Relaxed structures: Pa-3 MgSe2(100) on Fm-3m LiF(100)

1 cell of MgSe2(100) on 5 of LiF(100), with [001] along [01-3]; the film is strained by −2.6% and −2.6% in the plane and +2.0% along its normal. The learned potential PET-MAD placed the film on the substrate, for up to three pairs of terminations. DFT then relaxed up to 6 Å on each side of the interface, with the rest of the substrate held and the rest of the film rigid, and the same atoms of each slab alone.

The interface (45 F, 45 Li, 12 Mg and 24 Se atoms), relaxed in r2SCAN+rVV10:
126
Lattice="2.8046 5.6093 0 -5.6093 2.8046 0 0 0 50.4" pbc="T T F"
F -1.398 1.402 6.95
F -4.202 4.207 6.95
F -1.398 4.207 6.95
F 1.407 4.207 6.95
F -1.398 7.011 6.95
Li -2.803 2.803 7.032
Li 0.001 2.803 7.032
Li -2.803 5.607 7.032
Li 0.001 5.607 7.032
Li -2.803 8.412 7.032
Li -1.398 1.404 8.966
F -5.607 2.804 8.976
F -2.802 2.804 8.976
F 0.003 2.804 8.976
Li -4.203 4.209 8.966
Li -1.398 4.209 8.966
Li 1.407 4.209 8.966
F -2.802 5.609 8.976
F 0.003 5.609 8.976
Li -1.398 7.013 8.966
Li 0 0 10.965
F -1.402 1.402 10.965
Li -2.805 2.805 10.965
Li 0 2.805 10.965
F -4.207 4.207 10.965
F -1.402 4.207 10.965
F 1.402 4.207 10.965
Li -2.805 5.609 10.965
Li 0 5.609 10.965
F -1.402 7.012 10.965
F 0 0 12.948
Li -1.402 1.402 12.948
F -2.805 2.805 12.948
F 0 2.805 12.948
Li -4.207 4.207 12.948
Li -1.402 4.207 12.948
Li 1.402 4.207 12.948
F -2.805 5.609 12.948
F 0 5.609 12.948
Li -1.402 7.012 12.948
Li 0 0 14.932
F -1.402 1.402 14.932
Li -2.805 2.805 14.932
Li 0 2.805 14.932
F -4.207 4.207 14.932
F -1.402 4.207 14.932
F 1.402 4.207 14.932
Li -2.805 5.609 14.932
Li 0 5.609 14.932
F -1.402 7.012 14.932
F 0 0 16.915
Li -1.402 1.402 16.915
F -2.805 2.805 16.915
F 0 2.805 16.915
Li -4.207 4.207 16.915
Li -1.402 4.207 16.915
Li 1.402 4.207 16.915
F -2.805 5.609 16.915
F 0 5.609 16.915
Li -1.402 7.012 16.915
Li 0.001 0.009 18.915
F -1.407 1.41 18.909
Li -2.815 2.799 18.905
Li 0.004 2.791 18.904
F -4.203 4.211 18.908
F -1.402 4.205 18.876
F 1.4 4.206 18.907
Li -2.815 5.614 18.899
Li 0.009 5.623 18.9
F -1.401 7.014 18.908
Li -1.398 4.208 20.756
F 0.011 0.022 20.871
Li -1.399 1.422 20.946
F -2.769 2.829 20.947
F -0.032 2.835 20.923
Li -4.197 4.216 20.943
Li 1.384 4.214 20.887
F -2.786 5.567 20.902
F -0.03 5.601 20.896
Li -1.408 6.992 20.906
F 1.384 4.262 22.751
F -1.443 6.949 22.81
Li -2.807 8.405 22.816
F -1.367 1.438 22.927
F -4.166 4.193 22.905
Li -2.905 2.663 23.008
Li 0.058 5.641 22.991
Li -2.902 5.7 22.975
Li 0.066 2.817 23.063
F -1.099 4.33 23.861
Se -3.226 2.598 25.624
Se -3.287 6.247 25.598
Mg -1.389 4.427 25.869
Mg -0.002 0.197 26.594
Se 0.431 2.77 26.863
Se 0.215 6.306 26.877
Se -2.306 4.071 28.75
Se -2.56 7.636 28.961
Mg -2.828 1.572 29.543
Mg 1.339 2.92 29.545
Se -0.352 1.067 30.307
Se -0.564 4.661 30.251
Se -3.154 2.455 32.13
Se -3.361 6.063 32.13
Mg -0.054 0.157 32.843
Mg -1.455 4.362 32.843
Se 0.453 2.662 33.557
Se 0.244 6.269 33.554
Se -2.352 4.064 35.414
Se -2.559 7.67 35.414
Mg -2.855 1.556 36.126
Mg 1.349 2.96 36.127
Se -0.349 1.052 36.839
Se -0.556 4.661 36.84
Se -3.154 2.455 38.697
Se -3.361 6.063 38.698
Mg -0.029 0.125 39.45
Mg -1.496 4.361 39.455
Se 0.423 2.651 40.07
Se 0.258 6.237 40.066
Se -2.324 4.109 42.086
Se -2.527 7.722 42.084
Mg -2.735 1.509 42.527
Mg 1.248 3.026 42.528
Se -0.293 1.132 43.507
Se -0.521 4.751 43.506

The strained slab of Pa-3 MgSe2(100) alone (12 Mg and 24 Se atoms), relaxed in r2SCAN+rVV10:
36
Lattice="2.8046 5.6093 0 -5.6093 2.8046 0 0 0 32" pbc="T T F"
Se -3.087 2.568 6.992
Se -3.313 6.184 6.992
Mg -5.528 2.942 7.97
Mg -1.547 4.461 7.968
Se 0.488 2.738 8.408
Se 0.289 6.349 8.41
Se -2.365 4.081 10.428
Se -2.543 7.669 10.431
Mg -2.827 1.552 11.038
Mg 1.313 2.981 11.034
Se -0.347 1.078 11.81
Se -0.543 4.688 11.81
Se -3.154 2.47 13.631
Se -3.361 6.078 13.632
Mg -0.054 0.172 14.344
Mg -1.455 4.377 14.344
Se 0.453 2.677 15.058
Se 0.244 6.284 15.055
Se -2.352 4.079 16.915
Se -2.559 7.686 16.915
Mg -2.855 1.571 17.627
Mg 1.349 2.976 17.628
Se -0.349 1.067 18.34
Se -0.556 4.676 18.341
Se -3.154 2.47 20.198
Se -3.361 6.078 20.199
Mg -0.029 0.141 20.951
Mg -1.496 4.376 20.956
Se 0.423 2.666 21.572
Se 0.259 6.253 21.567
Se -2.324 4.124 23.587
Se -2.527 7.737 23.585
Mg -2.735 1.524 24.028
Mg 1.248 3.041 24.029
Se -0.293 1.147 25.008
Se -0.521 4.766 25.007
